Relaxed structures: amorphous SiO2/HfO2 with an oxide layer of 75% Sc and 25% Dy

Each slab has the added oxide between SiO2 below and HfO2 above. Learned potentials melted, quenched and relaxed it. DFT then relaxed only its middle, for up to 12 steps.

A slab (Dy2Hf24O108Sc6Si24), relaxed in r2SCAN:
164
Lattice="10.5 0 0 0 10.5 0 0 0 29" pbc="T T F"
O 6.974 1.133 5.328
O 4.211 0.313 5.508
O 9.504 0.503 5.518
O 8.792 3.213 5.518
O 1.548 0.157 5.552
Si 8.408 1.641 5.916
O 10.424 8.464 6.045
Si 5.689 0.572 6.178
Si 2.854 0.858 6.224
O 9.564 5.928 6.166
Si 0.152 10.073 6.211
O 3.076 2.492 6.299
O 7.142 5.053 6.444
Si 8.686 4.574 6.463
O 6.045 9.573 6.673
Si 9.586 7.378 6.943
O 8.088 7.968 7.042
O 4.683 4.481 7.061
O 5.433 1.809 7.215
Si 4.251 2.934 7.361
Si 5.97 5.375 7.508
O 8.391 1.663 7.551
O 5.741 6.997 7.587
Si 6.633 8.383 7.585
O 2.651 0.529 7.834
O 0.215 10.229 7.847
O 0.504 2.255 7.889
O 9.149 4.119 7.957
Si 9.465 2.589 8.353
Si 1.196 0.878 8.468
O 10.138 7.206 8.476
O 3.826 2.789 8.9
O 6.43 4.784 8.944
O 6.766 9.087 9.028
O 9.371 2.212 9.912
O 8.206 6.389 9.916
Si 9.804 6.627 9.94
O 1.188 1.005 10.056
Si 7.143 5.227 10.324
O 2.276 3.969 10.415
O 0.092 5.277 10.406
Si 3.569 3.02 10.451
Si 6.431 9.569 10.559
Si 0.017 1.703 10.927
O 7.659 0.04 10.976
O 10.195 7.723 11.047
O 5.031 10.294 11.046
O 3.306 1.631 11.241
O 7.911 4.162 11.243
O 4.758 3.685 11.338
Si 1.065 4.421 11.356
O 6.119 5.879 11.429
O 6.467 8.315 11.521
O 10.102 0.541 11.944
O 0.378 2.989 11.873
Si 4.25 0.7 12.157
Si 8.618 10.45 12.27
Si 5.851 7.152 12.421
O 1.635 5.122 12.683
Si 9.939 7.787 12.653
O 8.751 8.933 12.789
O 5.373 1.689 12.918
Si 4.891 3.295 12.928
Sc 7.845 5.031 12.991
O 4.393 7.394 12.978
O 9.501 6.318 13.268
O 3.378 0.177 13.417
O 8.197 1.031 13.388
O 0.711 8.312 13.439
O 3.377 3.264 13.543
O 5.996 4.177 13.683
O 6.898 6.858 13.659
Si 2.294 4.397 14.027
Dy 9.935 2.048 14.514
O 8.632 3.989 14.589
Sc 6.682 1.004 14.721
O 0.953 3.816 14.79
O 3.145 5.439 14.847
Sc 3.635 7.308 14.787
Si 2.674 0.13 14.923
O 6.19 9.665 14.936
O 1.038 0.493 14.958
Sc 10.116 5.471 15.233
Sc 0.507 8.794 15.292
O 2.655 9.047 15.268
Hf 7.238 8.071 15.36
O 9.036 8.803 15.495
O 5.636 2.355 15.739
Dy 6.678 4.423 15.814
O 1.071 6.833 15.83
O 8.399 1.413 15.939
O 5.319 6.913 15.949
O 8.297 6.198 15.972
O 3.287 0.981 16.164
O 10.272 5.244 17.461
Hf 4.945 1.811 17.571
O 7.066 8.158 17.556
O 10.348 2.385 17.717
O 3.319 3.037 17.681
O 6.931 3.095 17.688
O 3.356 5.611 17.703
O 3.202 8.054 17.703
Sc 1.879 1.588 17.83
O 6.683 5.62 17.82
Hf 1.547 6.612 17.813
O 10.289 7.871 17.804
Hf 8.38 1.606 17.903
Hf 8.623 6.572 17.964
Hf 4.956 6.822 17.956
O 6.496 0.501 18.142
O 1.315 10.294 18.615
O 3.764 0.548 18.669
O 8.806 10.412 18.948
Hf 6.977 9.334 19.149
Hf 10.352 3.915 19.152
Hf 3.131 9.314 19.21
Hf 3.307 4.227 19.27
Hf 6.738 4.245 19.346
Hf 10.333 9.159 19.284
O 1.466 5.219 19.353
O 8.638 5.194 19.43
O 5.111 8.334 19.522
O 5.114 2.819 19.603
O 5.006 5.431 19.601
O 1.606 2.689 19.681
O 8.56 2.694 19.709
O 1.549 7.939 19.73
O 8.518 7.952 19.712
O 3.313 3.894 21.358
O 6.824 3.892 21.361
O 10.321 3.894 21.361
O 3.317 9.141 21.353
O 6.825 9.142 21.355
O 10.32 9.142 21.354
O 6.817 6.612 21.55
O 3.315 1.365 21.553
O 6.821 1.364 21.551
O 10.318 1.365 21.556
O 3.319 6.614 21.554
O 10.316 6.613 21.554
Hf 1.567 2.481 21.845
Hf 5.068 2.478 21.837
Hf 8.569 2.482 21.843
Hf 1.567 7.728 21.836
Hf 5.069 7.729 21.838
Hf 8.568 7.73 21.836
Hf 3.316 5.142 22.945
Hf 6.818 5.144 22.944
Hf 10.317 5.143 22.947
Hf 3.317 10.389 22.94
Hf 6.82 10.393 22.94
Hf 10.318 10.39 22.942
O 1.569 3.846 23.321
O 5.065 3.847 23.309
O 8.573 3.848 23.32
O 1.57 9.093 23.31
O 5.069 9.097 23.309
O 8.571 9.096 23.311
O 1.567 1.036 23.371
O 5.069 1.038 23.363
O 8.567 1.04 23.37
O 1.566 6.29 23.368
O 5.069 6.29 23.371
O 8.564 6.291 23.368

A slab (Dy2Hf24O108Sc6Si24), relaxed in r2SCAN:
164
Lattice="10.5 0 0 0 10.5 0 0 0 29" pbc="T T F"
O 3.003 5.303 5.397
O 2.218 7.992 5.431
O 0.328 6.162 5.631
O 0.389 10.054 5.668
Si 1.937 6.441 5.936
O 3.007 0.001 5.96
O 3.948 2.685 5.951
O 8.006 0.011 6.089
Si 4.059 4.326 6.244
O 5.602 4.932 6.178
O 9.13 8.247 6.157
Si 1.809 9.397 6.193
O 8.254 5.712 6.395
Si 9.542 6.713 6.509
Si 9.46 9.825 6.452
Si 3.913 1.186 6.67
O 5.473 0.71 6.826
Si 6.841 5.403 7.175
Si 6.946 0.243 7.332
O 2.064 6.485 7.561
O 3.537 4.511 7.724
O 1.465 8.93 7.756
O 9.767 10.467 7.942
O 6.519 6.773 7.998
O 10.076 6.903 8.035
O 3.166 1.264 8.116
O 7.048 4.171 8.23
O 6.835 9.361 8.202
O 7.665 1.368 8.283
Si 1.074 7.456 8.396
Si 9.141 1.09 8.958
Si 6.793 7.977 9.057
O 10.055 2.446 9.194
Si 3.502 4.166 9.271
O 1.962 3.637 9.463
Si 2.837 0.718 9.604
O 4.955 3.412 9.603
O 9.974 4.991 9.56
O 3.655 9.805 9.565
O 8.244 7.411 9.732
Si 6.573 3.679 9.777
Si 0.379 3.67 9.967
O 3.614 5.627 9.961
Si 9.651 6.545 10.03
O 0.687 7.364 9.978
O 1.297 0.544 10.174
O 8.749 0.284 10.299
O 5.756 8.355 10.283
O 7.503 2.552 10.644
O 3.518 1.667 10.724
Si 4.388 9.119 10.829
O 6.672 4.897 10.873
O 3.43 7.914 11.298
Si 3.451 6.312 11.383
Si 8.308 1.317 11.468
O 0.473 3.575 11.542
Si 0.713 0.438 11.747
O 9.647 6.362 11.675
O 0.504 9.418 12.112
O 4.305 10.195 12.071
O 9.851 1.395 12.156
O 2.146 5.969 12.213
Si 3.553 1.208 12.298
O 4.695 5.83 12.337
Si 6.216 5.197 12.4
O 7.319 0.658 12.527
O 1.898 1.127 12.68
Sc 0.85 7.598 12.703
O 7.33 6.265 13.013
Si 8.961 6.05 13.152
O 4.159 2.253 13.29
Hf 0.457 3.268 13.547
O 6.126 4.201 13.639
O 9.322 4.564 13.738
O 9.689 7.258 13.918
Si 7.057 0.425 14.126
Sc 3.134 5.746 14.17
O 1.801 4.333 14.319
O 2.058 7.434 14.311
O 5.461 0.385 14.494
O 4.901 7.247 14.649
O 7.476 9.463 14.668
O 7.466 1.806 14.861
Dy 5.302 2.684 15.13
O 10.346 2.292 15.174
Sc 6.183 5.811 15.23
Hf 5.276 9.038 15.351
O 0.294 9.606 15.352
O 4.266 4.792 15.682
Sc 9.064 8.321 15.724
Sc 8.647 3.153 15.847
Hf 1.672 8.422 16.026
O 3.479 9.545 15.985
O 7.774 6.721 16.057
O 6.819 4.122 16.276
O 0.053 7.182 16.589
Dy 0.186 0.675 16.949
O 5.987 9.146 17.167
O 8.929 9.718 17.201
O 2.47 6.93 17.345
O 5.554 1.399 17.415
O 2.228 1.627 17.396
O 8.808 1.894 17.415
O 9.281 4.597 17.399
O 5.612 6.399 17.425
O 2.043 4.375 17.542
Hf 3.829 5.417 17.634
Sc 3.609 0.213 17.819
Hf 7.472 5.534 17.811
Hf 0.525 5.629 17.847
O 1.619 9.488 17.893
Hf 7.347 0.074 17.96
O 4.155 3.885 18.828
Hf 2.06 2.815 18.998
O 7.239 3.902 19.007
Hf 5.746 8.003 19.042
Hf 5.641 2.577 19.114
Hf 9.175 2.943 19.144
Hf 2.321 8.038 19.146
O 4.01 9.175 19.072
O 0.312 1.534 19.331
O 0.35 4.054 19.323
O 7.282 6.625 19.442
O 0.672 6.758 19.436
O 7.067 9.378 19.424
O 3.822 1.45 19.531
O 7.404 1.447 19.538
O 3.878 6.619 19.471
O 2.127 2.591 21.183
O 5.624 2.592 21.18
O 9.126 2.593 21.181
O 2.128 7.839 21.167
O 5.631 7.842 21.166
O 9.134 7.839 21.164
O 2.129 0.064 21.371
O 5.628 0.066 21.375
O 9.131 0.065 21.369
O 2.131 5.309 21.366
O 5.629 5.312 21.359
O 9.13 5.311 21.364
Hf 0.381 6.426 21.647
Hf 3.88 6.428 21.646
Hf 7.38 6.43 21.645
Hf 0.379 1.18 21.663
Hf 3.878 1.181 21.667
Hf 7.38 1.181 21.664
Hf 2.13 3.844 22.765
Hf 5.629 3.848 22.76
Hf 9.128 3.845 22.763
Hf 2.129 9.088 22.755
Hf 5.63 9.09 22.756
Hf 9.131 9.088 22.752
O 0.375 2.546 23.137
O 3.881 2.549 23.14
O 7.377 2.551 23.136
O 0.379 7.79 23.123
O 3.883 7.796 23.118
O 7.382 7.797 23.118
O 0.38 4.989 23.18
O 3.881 4.993 23.181
O 7.376 4.995 23.179
O 0.379 10.233 23.184
O 3.876 10.236 23.19
O 7.382 10.237 23.185

A slab (Dy2Hf24O108Sc6Si24), relaxed in r2SCAN:
164
Lattice="10.5 0 0 0 10.5 0 0 0 29" pbc="T T F"
O 2.867 2.865 5.421
O 5.545 3.432 5.387
O 0.218 3.483 5.383
O 0.972 0.906 5.519
O 7.656 1.917 5.456
O 0.403 8.743 5.576
O 8.999 10.304 5.576
O 10.279 6.094 5.693
O 8.203 4.44 5.792
Si 1.363 2.436 5.91
Si 7.058 3.302 6.004
Si 9.795 4.607 6.143
O 2.228 7.192 6.106
Si 0.024 10.211 6.097
Si 7.805 0.562 6.321
Si 4.264 2.882 6.267
Si 0.621 7.326 6.316
O 6.435 10.212 6.317
O 4.045 9.175 6.566
O 4.459 1.349 6.796
Si 3.308 7.849 7.114
Si 5.028 10.358 7.099
O 4.31 6.599 7.404
O 1.403 2.57 7.531
O 4.238 3.925 7.524
O 6.815 3.069 7.575
O 0.079 10.281 7.735
O 10.083 4.404 7.755
O 8.265 0.832 7.866
O 2.075 5.135 7.936
O 0.199 7.421 7.901
Si 3.682 5.298 8.158
Si 1.043 3.939 8.331
O 2.537 8.238 8.503
O 5.268 10.115 8.678
Si 9.358 0.05 8.787
O 8.145 9.3 9.085
Si 7.086 3.381 9.159
Si 1.141 7.806 9.211
O 6.7 4.952 9.427
Si 6.527 9.253 9.471
O 8.639 3.193 9.645
O 4.204 5.565 9.664
O 6.102 7.655 9.682
O 0.779 3.826 9.93
O 6.303 2.261 10.019
Si 5.716 6.079 10.086
O 0.595 9.039 10.143
O 9.738 0.643 10.208
O 1.393 6.623 10.246
Si 9.756 3.744 10.64
O 6.478 10.079 10.901
O 9.395 5.239 11.143
Si 10.433 10.043 11.235
Si 6.087 1.219 11.27
O 4.519 1.216 11.573
O 5.76 5.925 11.682
Sc 1.505 5.559 11.805
O 10.187 2.849 11.906
O 0.956 0.491 12.093
O 9.444 9.354 12.268
O 7.066 1.434 12.528
O 3.253 5.58 12.601
Si 9.041 5.779 12.709
Si 0.518 1.866 12.873
Si 4.758 6.03 12.985
O 0.099 6.299 13.037
Dy 7.287 9.206 12.952
O 8.239 7.161 13.054
O 4.74 7.657 13.277
Sc 3.783 1.149 13.352
O 1.95 2.452 13.406
O 8.437 4.524 13.447
O 5.161 10.021 14.057
O 4.884 2.435 14.244
Dy 7.009 3.081 14.188
O 5.455 5.284 14.231
Sc 10.026 8.053 14.204
O 10.185 1.772 14.262
Si 4.657 8.577 14.635
O 8.352 9.402 14.815
O 0.556 9.616 14.912
O 3.003 0.838 15.382
O 3.258 8.546 15.411
Hf 1.532 2.525 15.498
Sc 9.636 0.357 15.649
O 0.495 6.979 15.574
O 5.889 8.026 15.587
O 6.802 1.347 15.741
O 0.605 4.269 15.781
Sc 5.974 5.979 16.108
Hf 4.812 1.694 16.151
O 3.209 3.306 16.219
O 7.179 4.314 16.152
Hf 1.958 9.752 16.372
Sc 6.862 9.808 16.381
Si 0.577 5.704 16.513
O 0.794 1.1 16.694
O 5.043 10.421 17.126
O 8.614 10.309 17.274
O 4.563 5.711 17.531
O 9.761 5.875 17.532
O 0.518 9.046 17.695
O 9.224 2.836 17.782
Hf 8.214 4.551 17.801
O 1.685 5.65 17.775
O 4.983 2.761 17.852
O 7.036 6.332 17.9
Hf 3.297 4.152 18.027
O 2.865 9.832 18.391
O 6.718 9.024 18.471
O 1.821 2.986 18.713
Hf 4.844 9.652 19.013
Hf 8.419 9.807 19.109
Hf 0.024 2.567 19.205
Hf 5.618 6.014 19.266
Hf 0.315 6.353 19.348
O 6.96 4.205 19.365
Hf 1.226 9.39 19.444
Hf 6.058 2.377 19.499
O 7.377 0.959 19.564
O 10.103 0.6 19.741
O 4.335 4.418 19.824
O 9.893 4.462 19.821
O 1.759 7.585 19.809
O 4.638 7.759 19.78
O 9.574 7.986 19.786
O 4.577 0.921 19.895
O 0.449 2.596 21.476
O 5.698 2.595 21.474
O 0.45 6.097 21.477
O 5.7 6.097 21.477
O 0.45 9.595 21.476
O 5.7 9.595 21.477
O 3.171 2.594 21.671
O 8.421 2.593 21.67
O 3.171 6.092 21.671
O 8.422 6.092 21.672
O 3.172 9.591 21.672
O 8.421 9.593 21.672
Hf 4.284 0.843 21.959
Hf 9.535 0.843 21.959
Hf 4.285 4.342 21.959
Hf 9.537 4.342 21.96
Hf 4.286 7.842 21.961
Hf 9.536 7.844 21.96
Hf 1.699 2.591 23.06
Hf 6.948 2.591 23.06
Hf 1.699 6.091 23.062
Hf 6.95 6.091 23.061
Hf 1.7 9.59 23.061
Hf 6.949 9.591 23.06
O 0.404 0.845 23.433
O 5.653 0.846 23.432
O 0.403 4.345 23.434
O 5.654 4.345 23.432
O 0.403 7.847 23.436
O 5.653 7.845 23.435
O 2.845 0.841 23.482
O 8.095 0.841 23.482
O 2.845 4.341 23.485
O 8.095 4.341 23.484
O 2.844 7.839 23.484
O 8.094 7.841 23.483

A slab (Dy2Hf24O108Sc6Si24), relaxed in r2SCAN:
164
Lattice="10.5 0 0 0 10.5 0 0 0 29" pbc="T T F"
O 1.528 5.65 5.335
O 10.086 7.745 5.435
O 2.357 2.89 5.537
O 7.409 8.107 5.523
O 4.692 8.739 5.476
O 2.846 0.21 5.584
O 0.362 1.265 5.61
O 3.949 4.829 5.96
Si 0.961 7.053 6.017
O 2.122 8.178 5.955
O 8.904 10.155 6.004
Si 1.901 1.433 6.098
Si 2.369 4.428 6.09
O 8.444 2.309 6.236
O 6.804 4.389 6.249
Si 8.849 8.543 6.156
Si 3.306 9.261 6.183
Si 5.981 8.136 6.286
Si 9.491 1.085 6.456
Si 5.364 5.053 6.73
O 5.612 6.641 6.77
Si 8.04 3.655 7.059
O 9.398 4.539 7.311
O 1.598 4.3 7.546
O 0.579 6.617 7.534
O 6.166 9.104 7.594
O 1.927 1.31 7.731
O 8.875 8.168 7.73
O 5.762 1.632 7.842
O 3.611 9.394 7.782
O 9.86 1.13 8.043
Si 0.256 5.11 8.049
O 5.057 4.369 8.161
O 7.438 3.297 8.536
Si 5.763 2.997 8.604
Si 4.966 9.235 8.673
Si 0.757 1.27 8.848
Sc 7.295 0.838 9.22
Si 8.839 8.346 9.348
O 0.279 5.051 9.649
O 4.624 7.96 9.69
O 8.327 9.79 9.654
O 5.428 10.373 9.708
O 1.034 10.459 9.71
O 0.643 2.497 9.857
O 5.102 2.861 10.09
O 7.866 7.202 10.054
O 10.29 8.165 10.087
Si 1.032 3.903 10.502
O 2.649 4.029 10.538
Si 0.871 9.207 10.699
O 2.259 8.398 10.781
O 7.235 1.409 10.996
Si 3.96 3.283 11.107
Si 3.813 8.13 11.103
Si 7.766 6.893 11.633
Dy 5.547 0.524 11.779
O 3.576 1.891 11.866
O 3.696 6.659 11.937
O 0.462 4.021 12
O 8.958 5.886 12.027
O 6.346 6.253 12.13
O 4.466 9.15 12.133
O 4.671 4.209 12.235
O 0.556 9.786 12.184
O 7.94 8.3 12.455
Si 4.898 5.768 12.634
Si 9.952 4.947 12.874
O 9.037 3.959 13.749
Sc 3.174 1.775 13.797
O 0.45 5.897 13.752
O 7.228 10.325 13.947
Sc 2.451 6.464 14.023
Si 7.917 8.821 13.976
Sc 0.692 9.781 14.067
O 5.04 1.222 14.213
O 4.405 5.806 14.188
O 1.628 8.176 14.534
O 9.418 8.846 14.639
O 2.878 3.427 14.78
O 7.032 7.758 14.836
O 2.135 0.527 14.921
Si 6.403 0.792 15.02
O 7.043 2.258 15.341
O 6.638 5.103 15.419
Sc 0.042 7.133 15.472
Hf 8.327 3.813 15.558
Dy 4.832 3.822 15.741
O 8.848 6.027 15.849
O 1.825 6.038 15.934
Si 7.278 6.539 15.866
O 10.186 3.889 16.291
O 6.26 10.392 16.342
Sc 1.683 3.937 16.386
Hf 2.507 0.56 16.915
O 4.044 2.034 17.057
O 0.796 10.016 17.125
O 3.706 4.826 17.238
O 1.414 2.135 17.417
O 7.003 7.008 17.358
O 0.093 7.159 17.529
O 7.889 4.179 17.648
O 3.988 7.347 17.899
O 8.021 1.403 17.953
Hf 9.664 5.151 18.031
Hf 2.045 6.661 17.963
O 4.01 10.267 18.215
Hf 6.927 10.294 18.195
O 1.13 4.738 18.269
O 8.573 9.084 18.604
Hf 0.104 9.511 18.844
O 5.669 3.424 19.026
Hf 4.257 1.821 19.107
Hf 4.351 4.985 19.112
O 1.915 8.51 19.072
Hf 7.673 2.817 19.181
Hf 7.476 7.375 19.248
Hf 1.041 2.675 19.346
O 9.633 3.518 19.375
Hf 3.989 8.585 19.35
O 6.044 8.841 19.397
O 3.014 3.431 19.461
O 10.131 0.77 19.619
O 9.151 6.258 19.628
O 2.419 1.014 19.727
O 6.117 1.009 19.679
O 2.77 6.095 19.782
O 5.986 6.081 19.774
O 0.79 2.227 21.363
O 4.291 2.226 21.365
O 7.793 2.228 21.364
O 0.793 7.475 21.362
O 4.292 7.476 21.36
O 7.791 7.478 21.362
O 0.796 4.95 21.558
O 4.294 4.949 21.559
O 7.794 4.951 21.558
O 0.798 10.201 21.56
O 4.294 10.199 21.56
O 7.794 10.201 21.559
Hf 2.547 0.815 21.85
Hf 6.044 0.815 21.849
Hf 9.546 0.814 21.847
Hf 2.545 6.064 21.846
Hf 6.044 6.065 21.846
Hf 9.545 6.064 21.845
Hf 0.794 3.478 22.947
Hf 4.294 3.479 22.949
Hf 7.795 3.479 22.947
Hf 0.795 8.728 22.947
Hf 4.294 8.727 22.947
Hf 7.793 8.729 22.946
O 2.542 2.186 23.319
O 6.044 2.186 23.319
O 9.544 2.182 23.319
O 2.546 7.436 23.316
O 6.042 7.435 23.317
O 9.543 7.433 23.317
O 2.545 4.627 23.376
O 6.045 4.626 23.373
O 9.544 4.624 23.37
O 2.545 9.876 23.378
O 6.044 9.876 23.375
O 9.545 9.873 23.37

A slab (Dy2Hf24O108Sc6Si24), relaxed in r2SCAN:
164
Lattice="10.5 0 0 0 10.5 0 0 0 29" pbc="T T F"
O 2.196 9.582 5.38
O 3.457 1.497 5.52
O 4.907 9.695 5.539
O 2.229 6.995 5.665
O 3.56 4.339 5.763
O 10.252 8.343 5.896
Si 3.481 10.419 5.951
Si 1.383 8.343 6.099
O 7.583 8.795 6.15
Si 3.714 2.834 6.449
Si 2.72 5.62 6.429
Si 6.082 9.27 6.615
O 9.355 0.16 6.736
O 10.402 2.577 6.66
O 1.267 4.969 6.75
Si 9.071 9.065 6.806
O 5.261 2.635 6.97
O 6.335 0.138 7.431
Si 0.986 3.529 7.424
Si 9.438 1.567 7.516
O 2.467 2.821 7.546
O 5.471 8.047 7.479
O 3.37 10.364 7.591
O 7.912 2.169 7.669
O 3.667 6.087 7.676
O 1.453 8.596 7.705
Si 6.341 1.71 7.786
O 9.073 8.654 8.395
Si 4.519 7.212 8.488
Si 2.511 9.425 8.609
O 0.241 3.894 8.797
O 10.253 1.353 8.91
O 9.43 6.233 9.136
O 3.45 8.221 9.199
O 6.02 1.991 9.316
Si 9.731 4.746 9.713
O 5.205 6.425 9.73
Si 9.087 7.685 9.718
O 1.775 10.313 9.72
O 8.255 4.196 10.009
Si 0.623 0.873 10.166
Sc 6.821 5.446 10.524
O 3.819 2.074 10.619
Si 5.409 2.393 10.725
O 7.775 7.484 10.67
O 10.194 8.171 10.821
O 0.198 4.954 10.963
O 1.317 1.997 11.094
O 5.494 3.963 11.123
O 10.161 0.158 11.242
O 6.026 1.227 11.697
Si 2.737 2.37 11.755
Sc 3.636 5.548 12.011
Si 0.056 9.274 11.95
O 2.551 3.917 12.178
O 7.302 5.668 12.533
O 1.407 8.991 12.714
Hf 0.443 4.836 12.816
O 2.005 6.273 12.829
Sc 8.054 7.571 12.825
Si 6.648 0.462 12.942
O 3.252 1.585 13.098
O 9.2 3.833 13.071
O 6.71 9.337 13.128
O 8.149 1.01 13.217
O 9.876 6.568 13.222
O 9.467 9.252 13.296
Si 7.766 4.389 13.462
O 4.558 5.921 13.686
O 6.56 3.374 13.775
Sc 0.968 7.541 14.021
Si 9.15 0.168 14.152
O 5.709 0.833 14.255
O 0.091 0.926 14.275
Si 4.154 1.36 14.418
O 1.01 3.594 14.506
O 7.833 4.993 15.032
O 7.653 7.57 14.966
O 3.6 0.048 15.169
Si 0.284 2.297 15.162
Si 4.071 6.303 15.16
O 4.224 2.703 15.351
O 2.467 6.001 15.487
Sc 6.066 3.845 15.604
Dy 6.299 9.256 15.551
O 8.432 10.448 15.618
O 4.562 7.739 15.736
Si 8.37 6.351 15.799
O 1.26 8.448 15.795
O 9.383 2.488 15.918
O 9.955 6.498 15.892
Sc 2.521 3.964 16.032
O 1.56 1.889 16.159
O 4.752 5.294 16.283
Hf 2.169 10.019 16.399
Hf 8.328 1.415 17.244
O 6.726 2.755 17.21
O 7.67 6.062 17.241
O 6.419 0.324 17.409
Dy 1.032 6.721 17.358
O 1.03 4.276 17.456
O 0.588 0.006 17.599
O 6.332 8.296 17.662
O 3.133 8.744 17.714
O 3.42 3.273 17.849
O 3.216 0.786 17.912
Hf 4.626 7.218 17.902
Hf 5.044 1.835 18.184
Hf 1.519 2.09 18.247
O 9.969 2.269 18.516
O 2.944 6.137 18.478
O 9.938 6.158 18.822
O 8.499 0.093 18.921
O 5.485 5.737 19.083
Hf 10.247 4.287 19.231
Hf 7.609 6.046 19.16
Hf 6.7 9.555 19.175
Hf 3.654 4.55 19.428
Hf 3.231 9.84 19.437
Hf 10.489 10.118 19.46
O 5.087 0.37 19.577
O 8.304 4.212 19.585
O 1.357 8.627 19.748
O 4.975 3.031 19.815
O 1.629 3.476 19.848
O 8.079 8.014 19.809
O 4.788 8.355 19.755
O 1.554 0.762 19.878
O 3.199 4.374 21.491
O 6.702 4.376 21.491
O 10.2 4.375 21.49
O 3.197 9.622 21.472
O 6.699 9.623 21.474
O 10.2 9.623 21.472
O 3.204 1.849 21.68
O 6.703 1.852 21.682
O 10.202 1.852 21.681
O 3.201 7.097 21.675
O 6.701 7.097 21.674
O 10.2 7.097 21.673
Hf 1.453 2.966 21.977
Hf 4.952 2.966 21.977
Hf 8.452 2.967 21.977
Hf 1.451 8.214 21.957
Hf 4.952 8.214 21.956
Hf 8.452 8.213 21.957
Hf 3.202 0.375 23.06
Hf 6.703 0.377 23.061
Hf 10.202 0.377 23.06
Hf 3.201 5.634 23.071
Hf 6.701 5.634 23.071
Hf 10.201 5.633 23.07
O 1.449 4.341 23.445
O 4.951 4.342 23.445
O 8.45 4.341 23.446
O 1.452 9.589 23.425
O 4.95 9.588 23.424
O 8.454 9.586 23.425
O 1.453 1.527 23.496
O 4.954 1.526 23.499
O 8.452 1.526 23.498
O 1.45 6.783 23.49
O 4.951 6.784 23.492
O 8.451 6.783 23.492

A slab (Dy2Hf24O108Sc6Si24), relaxed in r2SCAN:
164
Lattice="10.5 0 0 0 10.5 0 0 0 29" pbc="T T F"
O 2.8 1.732 5.242
O 3.78 4.45 5.335
O 2.109 9.531 5.474
O 5.702 6.305 5.59
O 2.849 6.98 5.667
Si 3.501 2.99 6.024
Si 4.111 5.93 5.986
O 8.087 7.658 6.06
Si 2.239 0.499 6.172
Si 1.842 8.138 6.316
O 0.204 7.961 6.372
O 4.866 2.257 6.514
O 8.111 5.045 6.463
Si 7.133 6.383 6.462
O 0.777 1.049 6.599
O 9.102 10.183 6.577
Si 9.228 8.556 6.83
O 8.94 2.442 6.887
Si 9.775 1.052 7.187
O 2.535 3.349 7.289
O 3.264 0.193 7.454
Si 8.142 3.76 7.488
O 4.159 5.885 7.61
O 6.579 3.515 7.766
O 2.259 8.384 7.885
Si 5.511 2.351 7.988
O 6.653 6.576 8.004
O 4.837 8.443 8.018
Si 3.508 9.333 8.348
O 8.918 8.432 8.42
Si 5.133 6.892 8.453
O 6.283 1.079 8.634
O 9.939 0.973 8.806
Si 2.794 3.078 8.858
O 8.663 4.085 8.999
O 4.367 2.756 9.057
O 1.902 1.792 9.265
O 2.516 4.268 9.913
Si 8.376 8.576 9.936
O 3.497 9.734 9.899
Si 0.497 1.494 9.963
O 4.907 6.764 10.027
Si 6.792 0.853 10.123
O 7.572 9.966 10.156
Si 8.821 3.308 10.423
O 10.352 2.857 10.517
O 7.443 7.38 10.498
O 7.769 2.05 10.55
O 9.655 8.625 10.928
O 5.375 0.9 10.98
Si 6.106 6.686 11.123
O 6.403 5.078 11.164
Si 4.416 10.046 11.183
O 0.757 0.587 11.28
Si 2.714 4.261 11.55
O 5.453 8.921 11.566
O 8.556 4.026 11.85
O 3.025 2.77 12.098
O 1.323 4.977 12.063
O 3.875 5.175 12.181
Si 7.051 4.323 12.409
Si 9.677 8.352 12.523
O 3.51 10.439 12.47
O 5.88 6.944 12.727
O 10.162 6.853 12.815
Si 0.388 0.499 12.864
O 6.295 2.955 12.878
Sc 4.508 1.829 12.959
Si 1.111 6.196 13.087
O 2.291 7.334 13.14
O 0.372 9.342 13.116
O 9.478 1.122 13.167
O 8.261 8.647 13.213
O 6.172 0.352 13.46
Hf 6.307 8.885 13.483
Sc 7.712 1.643 13.705
Sc 4.146 6.362 13.657
O 7.229 5.111 13.808
Sc 2.506 9.284 13.841
O 1.516 0.81 14.024
O 4.332 8.435 14.325
O 1.141 5.62 14.592
O 4.106 1.861 15.04
O 9.009 3.503 15.008
Si 7.854 4.637 15.216
O 4.518 5.469 15.377
O 7.495 1.235 15.576
O 6.477 8.562 15.614
Hf 2.361 1.42 15.841
Hf 0.127 4.559 15.81
O 8.733 5.89 15.77
O 2.825 9.839 15.87
O 1.377 3.081 16.004
O 9.325 9.238 16.082
O 6.7 4.042 16.213
Hf 4.571 8.835 16.343
Sc 8.17 7.777 16.416
Sc 8.906 0.456 16.726
Dy 5.741 1.918 16.668
Hf 5.233 5.296 17.127
O 4.349 7.224 17.443
O 0.281 5.514 17.524
O 0.137 1.141 17.555
O 5.117 10.319 17.613
O 6.878 6.417 17.667
O 3.364 1.778 17.843
O 7.356 1.321 18.097
O 3.479 5.023 18.322
O 5.468 3.481 18.452
O 7.968 8.815 18.461
O 2.859 8.786 18.929
Hf 3.421 3.272 19.197
O 9.384 3.469 19.208
Hf 0.159 1.813 19.343
Hf 3.538 6.963 19.305
Hf 3.717 10.45 19.278
O 1.441 3.489 19.396
Hf 0.092 5.16 19.378
Hf 7.066 7.226 19.423
Hf 6.973 10.285 19.374
Dy 7.329 2.997 19.601
O 5.622 8.787 19.714
O 2.026 0.979 19.949
O 8.83 6.231 19.936
O 8.805 0.967 20.017
O 5.386 1.096 20
O 5.359 6.192 19.97
O 1.783 6.251 19.982
O 0.129 4.78 21.59
O 3.63 4.779 21.587
O 7.13 4.778 21.589
O 0.129 10.029 21.587
O 3.631 10.027 21.588
O 7.129 10.028 21.588
O 0.13 2.056 21.784
O 3.63 2.055 21.783
O 7.131 2.056 21.785
O 0.131 7.307 21.781
O 3.63 7.306 21.785
O 7.131 7.305 21.785
Hf 1.879 0.943 22.07
Hf 5.38 0.942 22.072
Hf 8.879 0.944 22.072
Hf 1.879 6.193 22.073
Hf 5.38 6.193 22.073
Hf 8.881 6.192 22.072
Hf 0.13 3.529 23.173
Hf 3.63 3.529 23.171
Hf 7.13 3.53 23.173
Hf 0.131 8.778 23.171
Hf 3.631 8.779 23.172
Hf 7.132 8.778 23.172
O 1.883 4.823 23.545
O 5.376 4.823 23.546
O 8.877 4.825 23.547
O 1.878 10.073 23.543
O 5.38 10.073 23.545
O 8.879 10.073 23.545
O 1.879 2.382 23.595
O 5.38 2.383 23.596
O 8.881 2.384 23.597
O 1.879 7.633 23.597
O 5.381 7.633 23.597
O 8.883 7.632 23.597
